Relaxed surfaces of KLaTiO4 (P4/nmm)

Miller indices refer to the conventional cell with roughly a = 3.8 Å, c = 13.4 Å. A slab's termination, or an adsorbate's site, needn't be the most stable one. Unless it was free, the lattice is the bulk crystal's, which may come from another functional.

A (001) slab (2 K, 2 La, 8 O and 2 Ti atoms), relaxed in r2SCAN:
14
Lattice="3.8343 0 0 0 3.8343 0 0 0 26.642" pbc="T T F"
K 2.876 2.876 7.829
O 0.959 0.959 8.081
Ti 0.959 0.959 9.816
O 2.876 0.959 10.234
O 0.959 2.876 10.234
La 2.876 2.876 11.898
O 0.959 0.959 12.393
O 2.876 2.876 14.249
La 0.959 0.959 14.744
O 2.876 0.959 16.408
O 0.959 2.876 16.408
Ti 2.876 2.876 16.826
O 2.876 2.876 18.561
K 0.959 0.959 18.813
